Relaxed point defects in NdZnAsO (P63mc)

Each is one defect in a periodic cell, named by the atoms that it adds and removes. Nearby atoms may have rearranged, and its site needn't be the most stable one. Unless it was free, the lattice is the bulk crystal's, which may come from another functional.

As in place of one O atom (As15Nd14O13Zn14, charge -1), loosely relaxed in r2SCAN:
56
Lattice="2.0225 10.5091 0 -8.0899 7.006 0 -2.0225 3.503 10.7034" pbc="T T T"
Zn -2.018 3.514 0.074
Zn -4.033 6.989 0.071
Zn -0.013 6.995 0.075
Zn -6.073 10.467 0.061
Zn -1.986 10.53 0.062
Zn -4.072 14.026 0.052
Zn -6.068 17.511 0.148
As -0.005 2.344 0.743
As -6.039 5.827 0.734
As -3.99 9.349 0.719
As -0.003 9.317 0.74
As -6.065 12.791 0.716
As -2.05 12.872 0.722
As -2.014 5.832 0.788
Nd -0.036 4.582 2.916
Nd -4.089 4.746 2.919
Nd -1.922 8.173 2.917
Nd -5.82 8.324 2.863
Nd -4.032 11.677 2.893
Nd -0.242 11.812 2.875
Nd -6.06 14.898 2.865
O -2.104 3.582 3.449
O -0.021 6.886 3.443
O -3.932 7.043 3.434
O -2.102 10.488 3.444
O -6.032 10.594 3.446
O -3.988 13.948 3.444
As -6.064 17.522 3.427
Zn -2.042 3.51 5.479
Zn -4.04 7.019 5.465
Zn -6.063 10.524 5.481
Zn -2.028 10.495 5.48
Zn -8.085 13.979 5.474
Zn -4.032 14.005 5.477
Zn -6.079 17.524 5.743
As -4.06 4.697 6.143
As -2.009 8.167 6.138
As -6.018 8.217 6.212
As -8.102 11.655 6.152
As -4.041 11.679 6.159
As -0.072 11.717 6.221
As -6.074 15.118 6.202
Nd -8.103 16.333 8.247
Nd -4.056 16.359 8.245
Nd -2.034 5.834 8.291
Nd -4.059 9.34 8.286
Nd -8.102 9.35 8.288
Nd -2.017 12.838 8.314
Nd -6.058 12.859 8.278
O -2.024 3.525 8.795
O -4.042 7.006 8.768
O -6.054 10.525 8.768
O -2.025 10.485 8.773
O -8.094 13.993 8.762
O -4.031 14.035 8.763
O -6.084 17.508 8.751

As in place of one Nd atom (As15Nd13O14Zn14, charge -2), loosely relaxed in r2SCAN:
56
Lattice="2.0225 10.5091 0 -8.0899 7.006 0 -2.0225 3.503 10.7034" pbc="T T T"
Zn -2.006 3.501 0.087
Zn -4.067 7.02 0.065
Zn -0.028 6.992 0.1
Zn -6.056 10.536 0.128
Zn -2.032 10.534 0.096
Zn -4.04 14.031 0.057
Zn -6.06 17.517 0.087
As 0.019 2.334 0.785
As -2.027 5.822 0.83
As -6.055 5.851 0.798
As -0.007 9.346 0.773
As -4.039 9.371 0.846
As -6.074 12.868 0.82
As -2.006 12.857 0.812
Nd -4.033 4.686 2.912
Nd -2.001 8.196 2.917
Nd -4.029 11.687 2.944
Nd 0.024 11.712 2.886
Nd -6.041 15.207 2.911
Nd 0.026 4.703 2.951
Nd -6.038 8.183 2.951
O -2.008 3.507 3.413
O -4.013 7.016 3.396
O 0.008 7.053 3.376
O -6.061 10.524 3.443
O -4.04 14.027 3.405
O -6.078 17.546 3.405
O -1.963 10.552 3.466
Zn -1.974 3.561 5.438
Zn -4.045 7.026 5.427
Zn -8.083 14.008 5.408
Zn -4.036 14.034 5.433
Zn -6.017 17.528 5.446
Zn -6.1 10.491 5.498
Zn -2.01 10.521 5.503
As -4.025 4.671 6.094
As -6.051 8.172 6.118
As -2.006 8.185 6.103
As -8.078 11.722 6.125
As -4.048 11.698 6.09
As 0.066 11.74 6.141
As -6.076 15.199 6.074
Nd -1.998 5.86 8.236
Nd -4.123 9.337 8.248
Nd -4.034 16.343 8.231
Nd -2.085 12.753 8.296
Nd -6.081 12.876 8.26
Nd -8.13 16.393 8.3
As -7.127 19.416 8.465
O -2.188 3.581 8.741
O -4.024 6.986 8.777
O -2.13 10.441 8.784
O -8.108 14.036 8.816
O -4.052 14.028 8.783
O -6.036 17.164 8.809
O -5.694 10.779 8.874

As in place of one Nd atom (As15Nd13O14Zn14, charge -4), relaxed in r2SCAN:
56
Lattice="2.0225 10.5091 0 -8.0899 7.006 0 -2.0225 3.503 10.7034" pbc="T T T"
Zn -1.996 3.474 0.136
Zn -4.076 6.978 0.052
Zn 0.004 6.981 0.127
Zn -6.064 10.539 0.097
Zn -2.027 10.503 0.086
Zn -4.008 14.055 0.068
Zn -7.99 6.963 0.248
As 0.038 2.338 0.849
As -2.011 5.805 0.84
As -4.056 9.34 0.795
As 0.01 9.335 0.793
As -1.985 12.817 0.84
As -6.051 12.861 0.831
As -5.942 5.776 1.031
Nd -2.01 8.17 2.874
Nd -4.058 11.648 2.905
Nd -6.034 15.19 2.918
Nd -4.021 4.651 3.003
Nd 0.007 4.667 2.964
Nd -6.055 8.161 2.965
Nd 0.011 11.68 2.956
O 0 7.053 3.348
O -1.979 3.472 3.448
O -4.005 7.066 3.393
O -2.054 10.479 3.359
O -4.073 13.935 3.405
O -6.058 10.498 3.45
O -6.063 17.526 3.454
Zn -0.01 7.018 5.366
Zn -4.102 7.084 5.406
Zn -2.016 10.465 5.377
Zn -4.091 13.972 5.417
Zn -6.114 10.493 5.509
Zn -6.069 17.545 5.501
Zn -2.053 3.517 5.572
As -4.162 4.742 5.951
As -0.058 11.639 6.048
As -8.092 11.746 6.042
As -2.033 8.155 6.097
As -4.039 11.649 6.081
As -6.092 15.174 6.069
As -6.097 8.192 6.186
O -2.472 3.734 7.96
Nd -2.07 12.734 8.248
Nd -3.988 16.292 8.247
Nd -8.016 16.42 8.242
Nd -1.945 5.882 8.258
Nd -4.025 9.307 8.259
Nd -6.113 12.806 8.255
O -4.009 6.983 8.819
O -2.015 10.425 8.809
O -4.054 13.974 8.766
O -8.061 14.096 8.792
As -9.069 9.951 8.889
O -5.584 10.739 8.887
O -5.978 17.006 8.896

As in place of one Nd atom (As15Nd13O14Zn14, charge -6), loosely relaxed in r2SCAN:
56
Lattice="2.0225 10.5091 0 -8.0899 7.006 0 -2.0225 3.503 10.7034" pbc="T T T"
Zn -4.144 6.952 0.021
Zn -2.072 10.504 0.041
Zn -6.072 17.422 0.013
Zn -2.011 3.48 0.08
Zn -0.06 6.975 0.079
Zn -6.111 10.484 0.12
Zn -4.085 14.049 0.076
As -0.022 2.277 0.849
As -2.064 5.793 0.822
As -4.086 9.321 0.831
As -2.029 12.842 0.837
As -0.052 9.311 0.851
As -6.115 12.818 0.861
As -6.156 5.79 0.991
Nd -2.057 8.153 2.839
Nd -4.088 4.632 2.889
Nd -0.036 4.647 2.944
Nd -6.096 8.131 2.93
Nd -4.127 11.617 2.882
Nd -0.045 11.653 2.93
Nd -6.09 15.179 2.922
O -4.023 6.963 3.328
O -0.054 7.03 3.334
O -2.063 3.452 3.422
O -6.142 10.47 3.437
O -2.071 10.477 3.361
O -4.091 13.958 3.398
O -6.153 17.512 3.44
Zn -4.043 6.926 5.336
Zn -0.082 7.05 5.348
Zn -2.024 10.483 5.386
Zn -4.09 13.981 5.41
Zn -2.045 3.441 5.486
Zn -6.12 17.521 5.492
Zn -6.217 10.436 5.661
As -4.112 11.632 5.912
As -4.095 4.625 6.045
As -6.035 8.057 5.966
As -8.201 11.774 5.985
As -2.105 8.166 6.073
As -0.062 11.644 6.137
As -6.117 15.146 6.052
Nd -8.077 16.248 8.244
Nd -2.034 5.706 8.286
Nd -4.163 9.493 8.286
Nd -6.031 12.706 8.263
Nd -2.301 12.705 8.295
Nd -4.055 16.482 8.26
As -7.038 9.996 8.569
O -3.987 6.982 8.792
O -1.868 10.372 8.809
O -8.17 13.987 8.834
O -4.084 14.262 8.771
O -0.637 14.197 8.911
O -6.116 17.019 8.915
O -4.201 11.626 9.03

As in place of one Nd atom (As15Nd13O14Zn14, charge -3, atomic moments summing to 0.6 μB), loosely relaxed in r2SCAN:
56
Lattice="2.0225 10.5091 0 -8.0899 7.006 0 -2.0225 3.503 10.7034" pbc="T T T"
Zn -2.01 3.471 0.099
Zn -4.098 6.997 0.077
Zn -0.018 6.991 0.098
Zn -6.082 10.536 0.083
Zn -2.052 10.491 0.075
Zn -4.035 14.036 0.067
Zn -6.044 17.486 0.136
As 0.022 2.32 0.807
As -2.038 5.812 0.796
As -4.074 9.344 0.799
As -0.013 9.33 0.777
As -2.009 12.82 0.818
As -6.079 12.859 0.825
As -6.06 5.806 0.948
Nd -4.049 4.655 2.945
Nd 0.002 4.672 2.915
Nd -2.029 8.168 2.886
Nd -4.067 11.65 2.922
Nd -6.041 15.185 2.942
Nd -6.071 8.134 2.972
Nd -0.015 11.667 2.95
O -0.024 7.054 3.339
O -2.026 3.479 3.409
O -4.017 6.993 3.398
O -6.077 10.49 3.434
O -2.054 10.484 3.388
O -4.052 13.959 3.424
O -6.106 17.527 3.44
Zn -4.075 7 5.427
Zn -0.018 7.033 5.361
Zn -2.014 10.496 5.419
Zn -4.045 13.983 5.444
Zn -2.014 3.471 5.453
Zn -6.103 10.467 5.487
Zn -6.087 17.536 5.502
As -8.109 11.734 5.977
As -4.046 4.653 6.091
As -6.074 8.147 6.143
As -2.042 8.16 6.088
As -4.066 11.649 6.093
As -0.039 11.673 6.121
As -6.081 15.162 6.073
Nd -1.935 5.82 8.244
Nd -4.048 9.302 8.247
Nd -6.194 12.795 8.247
Nd -2.082 12.811 8.241
Nd -8.067 16.392 8.228
Nd -4.046 16.315 8.259
As -8.247 10.371 8.653
O -2.237 3.553 8.805
O -4.021 6.976 8.792
O -2.039 10.505 8.78
O -5.76 10.63 8.825
O -4.079 13.976 8.764
O -8.121 14.122 8.769
O -6.044 17.065 8.875

As in place of one Nd atom (As15Nd13O14Zn14, charge -5, atomic moments summing to 0.5 μB), relaxed in r2SCAN:
56
Lattice="2.0225 10.5091 0 -8.0899 7.006 0 -2.0225 3.503 10.7034" pbc="T T T"
Zn 1.977 10.42 0.015
Zn -2.012 3.478 0.076
Zn -0.042 6.958 0.079
Zn -6.118 10.484 0.106
Zn -2.077 10.525 0.062
Zn -4.082 14.03 0.073
As -0.022 2.28 0.841
As -6.101 5.824 0.844
As -2.037 5.785 0.844
As -0.073 9.297 0.838
As -2.02 12.851 0.839
As -4.081 9.357 0.851
As -6.106 12.814 0.854
Nd -4.072 4.641 2.898
Nd -0.032 4.656 2.948
Nd -6.093 8.134 2.924
Nd -2.056 8.158 2.879
Nd -4.097 11.645 2.888
Nd -0.032 11.656 2.948
Nd -6.096 15.18 2.898
O -4.047 6.968 3.34
O -0.043 7.026 3.345
O -2.056 3.463 3.433
O -6.124 10.473 3.419
O -2.061 10.486 3.373
O -4.085 13.996 3.37
O -6.126 17.503 3.428
Zn -4.074 6.943 5.359
Zn -0.053 7.017 5.366
Zn -2.019 10.471 5.4
Zn -4.082 13.992 5.392
Zn -2.039 3.445 5.496
Zn -6.176 10.448 5.494
Zn -6.119 17.526 5.495
As -4.106 11.639 5.931
As -4.095 4.632 6.049
As -6.058 8.107 6.021
As -8.154 11.728 6.028
As -6.106 15.149 6.049
As -2.094 8.141 6.068
As -0.066 11.647 6.152
Nd -8.083 16.24 8.23
Nd -2.055 5.698 8.281
Nd -4.125 9.445 8.253
Nd -6.049 12.742 8.251
Nd -2.347 12.687 8.311
Nd -4.063 16.449 8.255
O -4.002 7.003 8.788
As -7.226 9.943 8.775
O -1.912 10.338 8.798
O -8.153 13.968 8.821
O -4.135 14.226 8.779
O -0.692 14.197 8.91
O -6.115 17.001 8.906
O -4.292 11.559 9.034
Zn -5.952 10.582 10.682

As in place of one Zn atom (As15Nd14O14Zn13, charge +3), relaxed in r2SCAN:
56
Lattice="2.0225 10.5091 0 -8.0899 7.006 0 -2.0225 3.503 10.7034" pbc="T T T"
Zn -2.086 3.529 0.058
Zn -4.012 7.034 0.062
Zn 0.018 6.97 0.06
Zn -5.985 10.487 0.065
Zn -2.061 10.596 0.062
Zn -4.106 13.948 0.064
As -6.061 17.519 0.08
As 0 2.294 0.719
As -6.079 5.83 0.73
As 0.031 9.384 0.724
As -2.007 5.84 0.817
As -3.986 9.324 0.82
As -6.098 12.8 0.817
As -2.036 12.897 0.813
Nd -4.043 11.677 2.935
Nd -3.993 4.639 3.02
Nd 0.009 4.723 3.021
Nd -6.037 8.184 3.019
Nd -2.06 8.15 3.017
Nd -0.021 11.688 3.024
Nd -6.054 15.149 3.027
O -6.094 10.505 3.422
O -2.011 10.496 3.422
O -4.028 14.029 3.426
O -6.066 17.518 3.386
O -1.988 3.498 3.46
O -4.056 6.978 3.457
O -0.012 7.033 3.455
Zn -6.078 10.507 5.444
Zn -2.032 10.524 5.443
Zn -4.045 14.007 5.449
Zn -6.071 17.505 5.435
Zn -2.005 3.499 5.492
Zn -4.048 6.985 5.486
Zn -8.096 14.028 5.488
As -6.072 8.169 6.125
As -2.039 8.196 6.136
As -4.065 11.673 6.12
As -0.005 11.675 6.149
As -6.064 15.185 6.139
As -4.04 4.655 6.16
As -8.092 11.687 6.162
Nd -2.029 5.941 8.173
Nd -8.008 9.287 8.174
Nd -4.051 9.348 8.248
Nd -6.089 12.843 8.246
Nd -2.123 12.8 8.165
Nd -4.045 16.336 8.247
Nd -8.092 16.363 8.249
O -4.037 7.022 8.767
O -6.063 10.497 8.77
O -2.035 10.517 8.77
O -8.093 14.027 8.774
O -4.059 14.005 8.77
O -6.056 17.511 8.77
O -2.016 3.501 8.973

As in place of one Zn atom (As15Nd14O14Zn13, charge +1), loosely relaxed in r2SCAN:
56
Lattice="2.0225 10.5091 0 -8.0899 7.006 0 -2.0225 3.503 10.7034" pbc="T T T"
As -0.014 0.018 0.01
Zn -2.052 3.531 0.092
Zn -4.023 7.03 0.086
Zn 0.017 6.98 0.09
Zn -6.037 10.512 0.091
Zn -2.029 10.532 0.085
Zn -4.052 13.966 0.083
As -0.008 2.407 0.847
As -6.017 5.795 0.802
As -2.014 5.858 0.805
As -4.031 9.342 0.799
As -0.048 9.302 0.845
As -6.061 12.833 0.8
As -2.007 12.844 0.799
Nd -6.051 8.183 2.94
Nd -4.043 11.675 2.923
Nd -6.06 15.161 2.949
Nd -4.021 4.646 2.968
Nd -0.002 4.703 2.961
Nd -2.052 8.165 2.973
Nd -0.007 11.679 2.971
O -4.063 6.99 3.446
O -0.004 7.03 3.449
O -6.069 10.511 3.43
O -2.03 10.507 3.441
O -4.036 14.009 3.441
O -6.063 17.515 3.423
O -2.01 3.502 3.468
Zn -6.069 10.507 5.44
Zn -6.067 17.502 5.44
Zn -2.012 3.506 5.49
Zn -4.053 6.999 5.465
Zn -2.031 10.512 5.456
Zn -8.088 14.023 5.467
Zn -4.054 14.008 5.457
As -4.058 4.673 6.146
As -6.074 8.173 6.139
As -2.036 8.182 6.148
As -8.078 11.689 6.143
As -4.057 11.675 6.138
As -0.005 11.668 6.135
As -6.069 15.185 6.154
Nd -2.03 5.897 8.21
Nd -8.047 9.312 8.205
Nd -2.078 12.813 8.199
Nd -4.048 9.35 8.285
Nd -6.077 12.844 8.282
Nd -8.091 16.349 8.278
Nd -4.045 16.341 8.283
O -2.02 3.492 8.648
O -4.038 7.019 8.781
O -6.066 10.509 8.778
O -2.02 10.513 8.786
O -8.098 14.013 8.784
O -4.043 14.005 8.777
O -6.061 17.51 8.776

As in place of one Zn atom (As15Nd14O14Zn13, charge +2, atomic moments summing to 0.6 μB), relaxed in r2SCAN:
56
Lattice="2.0225 10.5091 0 -8.0899 7.006 0 -2.0225 3.503 10.7034" pbc="T T T"
Zn -2.072 3.538 0.074
Zn -4.008 7.035 0.071
Zn 0.017 6.961 0.066
Zn -6.005 10.525 0.077
Zn -2.049 10.548 0.072
Zn -4.065 13.953 0.072
As -6.071 17.524 0.082
As -0.004 2.386 0.759
As -6.018 5.797 0.753
As -2.009 5.855 0.809
As -4.02 9.334 0.808
As -0.032 9.313 0.765
As -6.072 12.832 0.812
As -2.015 12.855 0.8
Nd -4.041 11.676 2.931
Nd -4.009 4.644 2.986
Nd 0.001 4.708 2.982
Nd -6.041 8.186 2.983
Nd -2.054 8.159 2.99
Nd -0.017 11.687 2.996
Nd -6.057 15.149 2.991
O -6.085 10.51 3.424
O -2.015 10.501 3.431
O -4.03 14.019 3.431
O -6.069 17.517 3.387
O -2.003 3.5 3.461
O -4.059 6.985 3.453
O -0.009 7.025 3.452
Zn -6.077 10.508 5.442
Zn -6.071 17.506 5.431
Zn -2.011 3.504 5.488
Zn -4.051 6.988 5.48
Zn -2.029 10.52 5.451
Zn -8.097 14.022 5.48
Zn -4.044 14.007 5.452
As -6.076 8.171 6.128
As -2.038 8.189 6.14
As -4.062 11.674 6.128
As -0.003 11.677 6.149
As -6.066 15.184 6.136
As -4.044 4.659 6.163
As -8.094 11.685 6.16
Nd -2.03 5.928 8.207
Nd -8.022 9.296 8.202
Nd -2.107 12.802 8.196
Nd -4.054 9.349 8.253
Nd -6.088 12.844 8.253
Nd -4.043 16.335 8.255
Nd -8.088 16.361 8.251
O -4.044 7.026 8.771
O -6.063 10.505 8.769
O -2.03 10.507 8.769
O -8.093 14.032 8.776
O -4.059 14.001 8.769
O -6.052 17.508 8.769
O -2.024 3.5 8.917

Nd in place of one O atom (As14Nd15O13Zn14, charge +1, atomic moments summing to 1 μB), loosely relaxed in r2SCAN:
56
Lattice="2.0225 10.5091 0 -8.0899 7.006 0 -2.0225 3.503 10.7034" pbc="T T T"
Zn -2.048 3.531 0.084
Zn -4.014 7.015 0.079
Zn 0.002 6.985 0.082
Zn -6.035 10.502 0.094
Zn -2.028 10.543 0.09
Zn -4.078 13.981 0.087
As -0.008 2.319 0.706
As -6.074 5.843 0.682
As 0.02 9.344 0.708
As -2.013 5.847 0.809
As -4.008 9.333 0.797
As -6.087 12.819 0.808
As -2.032 12.876 0.798
Nd -6.051 17.504 2.234
Nd -1.89 8.176 2.936
Nd -4.042 11.686 2.889
Nd -0.06 4.572 2.953
Nd -4.109 4.783 2.967
Nd -5.711 8.376 3.142
Nd -0.344 11.883 3.124
Nd -6.068 14.781 3.17
O -2.155 3.625 3.504
O -0.043 6.847 3.509
O -3.866 7.065 3.503
O -2.141 10.483 3.478
O -6.031 10.625 3.479
O -3.965 13.924 3.507
Zn -6.051 17.483 5.175
Zn -3.999 7.032 5.537
Zn -6.067 10.531 5.511
Zn -2.044 10.492 5.507
Zn -4.04 13.995 5.542
Zn -2.059 3.516 5.553
Zn -8.09 13.984 5.551
As 0.008 11.644 6.125
As -8.094 11.659 6.148
As -4.085 4.711 6.156
As -6.066 8.172 6.155
As -1.995 8.192 6.181
As -4.055 11.664 6.182
As -6.076 15.183 6.191
Nd -8.048 9.298 8.145
Nd -2.036 5.897 8.179
Nd -2.082 12.819 8.163
Nd -4.05 9.346 8.299
Nd -6.084 12.836 8.289
Nd -4.061 16.347 8.274
Nd -8.086 16.359 8.276
O -2.029 3.503 8.474
O -4.048 7.015 8.784
O -6.067 10.498 8.78
O -2.019 10.516 8.784
O -8.094 14.015 8.796
O -4.053 14.011 8.793
O -6.063 17.508 8.787
Zn -2.03 3.501 10.321

Nd in place of one O atom (As14Nd15O13Zn14, charge +3, atomic moments summing to 1.2 μB), loosely relaxed in r2SCAN:
56
Lattice="2.0225 10.5091 0 -8.0899 7.006 0 -2.0225 3.503 10.7034" pbc="T T T"
Zn -6.064 10.381 0.039
Zn -1.884 10.543 0.042
Zn -1.956 3.538 0.075
Zn -4.055 6.978 0.093
Zn -0.013 7.05 0.091
Zn 2.004 10.504 0.059
As -3.901 9.374 0.611
As -6.085 12.729 0.615
As -2.103 12.956 0.614
As -2.008 5.857 0.749
As 0.004 2.24 0.921
As -6.143 5.888 0.94
As 0.101 9.374 0.968
Nd -0.512 11.971 2.646
Nd -5.558 8.506 2.756
Nd -4.034 11.685 2.842
Nd -6.088 14.552 2.823
Nd -0.094 4.53 2.919
Nd -4.087 4.819 2.92
Nd -1.869 8.17 2.931
O -2.183 3.609 3.411
O -3.874 7.081 3.434
O -2.161 10.496 3.396
O -6.02 10.676 3.411
O -3.932 13.905 3.414
O -0.07 6.786 3.462
Nd -6.171 17.54 3.622
Zn -2.042 3.522 5.432
Zn -6.079 10.535 5.43
Zn -2.063 10.478 5.417
Zn -3.998 13.979 5.433
Zn -4.004 7.016 5.452
Zn -8.128 13.96 5.481
As -6.108 8.153 5.912
As 0.001 11.659 5.899
As -6.066 15.198 5.943
As -4.053 4.692 6.122
As -8.105 11.639 6.147
As -4.058 11.663 6.146
As -2.021 8.184 6.162
Zn -6.088 17.514 6.514
Nd -2.027 5.82 8.206
Nd -6.035 12.841 8.209
Nd -2.007 12.83 8.153
Nd -4.055 9.36 8.262
Nd -8.104 9.47 8.293
Nd -8.214 16.27 8.287
Nd -3.92 16.305 8.253
O -6.095 17.56 8.614
O -8.101 13.946 8.743
O -2.038 3.494 8.778
O -3.999 7.002 8.773
O -6.097 10.51 8.777
O -2.033 10.553 8.78
O -3.942 14.017 8.753
Zn -6.179 17.598 10.697

Nd in place of one O atom (As14Nd15O13Zn14, charge +5), loosely relaxed in r2SCAN:
56
Lattice="2.0225 10.5091 0 -8.0899 7.006 0 -2.0225 3.503 10.7034" pbc="T T T"
Zn -6.066 10.354 0.012
Zn -1.903 10.544 0.033
Zn -4.144 14.069 0.021
Zn -1.975 3.552 0.069
Zn -4.013 6.982 0.073
Zn -0.04 7.028 0.07
Zn 1.982 10.521 0.078
As -3.914 9.376 0.644
As -6.093 12.702 0.644
As -2.106 12.93 0.627
As -2.013 5.848 0.771
As -0.004 2.273 0.897
As -6.119 5.884 0.866
As 0.068 9.359 0.921
Nd -5.635 8.423 2.585
Nd -0.427 11.936 2.588
Nd -6.075 14.671 2.575
Nd -0.065 4.575 2.921
Nd -4.08 4.785 2.911
Nd -1.904 8.156 2.919
Nd -4.038 11.679 2.904
O -2.145 3.572 3.4
O 0.012 6.873 3.412
O -3.941 7.085 3.411
O -2.096 10.514 3.365
O -6.024 10.566 3.372
O -4.023 13.955 3.368
Nd -6.045 17.482 4.172
Zn -2.022 3.551 5.41
Zn -4.004 6.99 5.42
Zn -0.063 6.971 5.424
Zn -6.083 10.54 5.383
Zn -2.065 10.472 5.374
Zn -4.017 13.989 5.38
As -6.118 8.148 5.944
As 0.049 11.648 5.892
As -6.084 15.237 5.957
As -4.063 4.667 6.101
As -2.036 8.19 6.14
As -8.089 11.664 6.128
As -4.056 11.666 6.113
Zn -6.083 17.54 6.818
Nd -2.034 5.821 8.184
Nd -6.028 12.842 8.192
Nd -2.014 12.826 8.166
Nd -4.057 9.362 8.257
Nd -8.262 16.239 8.311
Nd -3.87 16.275 8.291
Nd -8.113 9.539 8.362
O -8.102 13.945 8.738
O -6.119 17.581 8.723
O -2.066 3.515 8.768
O -3.996 7.008 8.771
O -6.08 10.543 8.771
O -2.044 10.537 8.772
O -3.957 13.994 8.752

Nd in place of one O atom (As14Nd15O13Zn14, charge -1), loosely relaxed in r2SCAN:
56
Lattice="2.0225 10.5091 0 -8.0899 7.006 0 -2.0225 3.503 10.7034" pbc="T T T"
Zn -2.03 3.514 0.089
Zn -4.034 7.013 0.084
Zn -0.004 6.993 0.087
Zn -6.046 10.497 0.105
Zn -2.013 10.536 0.103
Zn -4.077 13.994 0.098
As -6.072 5.84 0.65
As 0.002 2.307 0.677
As 0.037 9.346 0.662
As -2.02 5.838 0.797
As -4.007 9.335 0.794
As -6.087 12.818 0.802
As -2.031 12.873 0.792
Nd -6.053 17.494 2.294
Nd -0.059 4.53 2.934
Nd -1.86 8.193 2.915
Nd -4.034 11.677 2.899
Nd -4.14 4.804 2.956
Nd -5.797 8.339 3.114
Nd -0.248 11.841 3.081
Nd -6.075 14.862 3.127
O -2.169 3.635 3.496
O -0.047 6.819 3.498
O -3.858 7.076 3.491
O -2.146 10.477 3.482
O -6.026 10.634 3.495
O -3.967 13.912 3.501
Zn -6.063 17.498 5.181
Zn -2.068 3.506 5.526
Zn -4.004 7.042 5.508
Zn -6.066 10.525 5.518
Zn -2.027 10.501 5.501
Zn -8.078 13.976 5.523
Zn -4.049 14.003 5.528
As -4.086 4.715 6.16
As -6.054 8.178 6.189
As -1.988 8.187 6.179
As -8.103 11.656 6.16
As -4.048 11.67 6.19
As -0.004 11.658 6.172
As -6.078 15.175 6.216
Nd -2.037 5.894 8.207
Nd -8.055 9.302 8.176
Nd -2.076 12.822 8.202
Nd -4.055 9.344 8.3
Nd -6.086 12.85 8.3
Nd -4.072 16.35 8.276
Nd -8.086 16.359 8.277
O -2.032 3.519 8.502
O -4.056 7.013 8.777
O -6.053 10.512 8.772
O -2.025 10.501 8.777
O -8.089 14.022 8.793
O -4.063 14.02 8.792
O -6.068 17.498 8.786
Zn -2.012 3.505 10.364

Nd in place of one O atom (As14Nd15O13Zn14, charge -3, atomic moments summing to 1.2 μB), loosely relaxed in r2SCAN:
56
Lattice="2.0225 10.5091 0 -8.0899 7.006 0 -2.0225 3.503 10.7034" pbc="T T T"
Zn -2.025 3.506 0.081
Zn -4.037 7.007 0.081
Zn 0.004 6.988 0.084
Zn -6.048 10.505 0.094
Zn -1.997 10.52 0.082
Zn -4.062 14.015 0.081
As 0.029 9.331 0.648
As 0.012 2.322 0.651
As -6.067 5.848 0.652
As -4 9.34 0.736
As -2.032 12.858 0.725
As -2.019 5.832 0.757
As -6.059 12.826 0.773
Nd -6.058 17.54 2.344
Nd -0.038 4.551 2.89
Nd -1.942 8.161 2.93
Nd -3.963 11.615 2.937
Nd -4.194 4.654 2.954
Nd -0.356 11.93 3.149
Nd -6.129 14.901 3.08
Nd -5.652 8.403 3.158
O -2.083 3.738 3.522
O -0.079 6.82 3.501
O -3.838 6.903 3.501
O -2.078 10.392 3.499
O -6.067 10.72 3.515
O -4.091 13.893 3.496
Zn -6.049 17.555 5.172
Zn -2.06 3.543 5.533
Zn -4.004 6.996 5.499
Zn -6.065 10.541 5.517
Zn -2.023 10.491 5.507
Zn -8.08 13.985 5.515
Zn -4.089 13.989 5.505
As -4.109 4.682 6.18
As -6.028 8.195 6.213
As -1.998 8.171 6.19
As -8.096 11.676 6.198
As -4.039 11.668 6.209
As -0.014 11.687 6.205
As -6.09 15.192 6.216
Nd -2.032 5.889 8.225
Nd -8.05 9.31 8.191
Nd -2.071 12.818 8.231
Nd -4.052 9.338 8.304
Nd -6.086 12.854 8.29
Nd -4.074 16.35 8.258
Nd -8.082 16.366 8.262
O -2.03 3.527 8.53
O -4.051 7.005 8.761
O -6.043 10.518 8.763
O -2.022 10.483 8.768
O -8.088 14.034 8.777
O -4.068 14.025 8.763
O -6.063 17.503 8.764
Zn -2.017 3.49 10.403

Nd in place of one O atom (As14Nd15O13Zn14, charge +2, atomic moments summing to 1.8 μB), loosely relaxed in r2SCAN:
56
Lattice="2.0225 10.5091 0 -8.0899 7.006 0 -2.0225 3.503 10.7034" pbc="T T T"
Zn 2.002 10.513 0.031
Zn -1.957 3.522 0.086
Zn -4.064 6.964 0.098
Zn -0.009 7.061 0.09
Zn -6.07 10.376 0.065
Zn -1.896 10.556 0.065
As -3.911 9.35 0.62
As -6.085 12.735 0.604
As -2.099 12.957 0.592
As -2.003 5.853 0.747
As 0.003 2.235 0.928
As -6.148 5.867 0.88
As 0.099 9.382 0.947
Nd -5.538 8.494 2.817
Nd -4.045 11.671 2.797
Nd -0.554 11.992 2.786
Nd -6.054 14.546 2.83
Nd -0.094 4.539 2.919
Nd -4.123 4.828 2.915
Nd -1.86 8.167 2.922
O -2.192 3.664 3.431
O -2.202 10.462 3.416
O -6.031 10.69 3.42
O -3.913 13.869 3.418
Nd -6.1 17.51 3.43
O -0.06 6.793 3.461
O -3.842 7.073 3.453
Zn -2.046 3.534 5.446
Zn -2.073 10.472 5.434
Zn -6.076 10.569 5.436
Zn -3.997 13.976 5.437
Zn -4.008 7.014 5.47
Zn -8.127 13.963 5.482
As -0.01 11.666 5.911
As -6.081 8.192 5.957
As -6.068 15.18 5.953
As -4.061 4.694 6.137
As -2.017 8.179 6.172
As -8.109 11.649 6.157
As -4.053 11.668 6.17
Zn -6.076 17.518 6.395
Nd -2.028 5.826 8.221
Nd -6.04 12.84 8.228
Nd -2.019 12.837 8.18
Nd -4.054 9.358 8.273
Nd -8.101 9.454 8.279
Nd -8.199 16.275 8.269
Nd -3.942 16.315 8.257
O -6.1 17.552 8.575
O -2.039 3.501 8.752
O -3.998 7.005 8.774
O -6.095 10.503 8.778
O -2.025 10.55 8.776
O -8.102 13.952 8.76
O -3.961 14.018 8.763
Zn -6.168 17.578 10.66
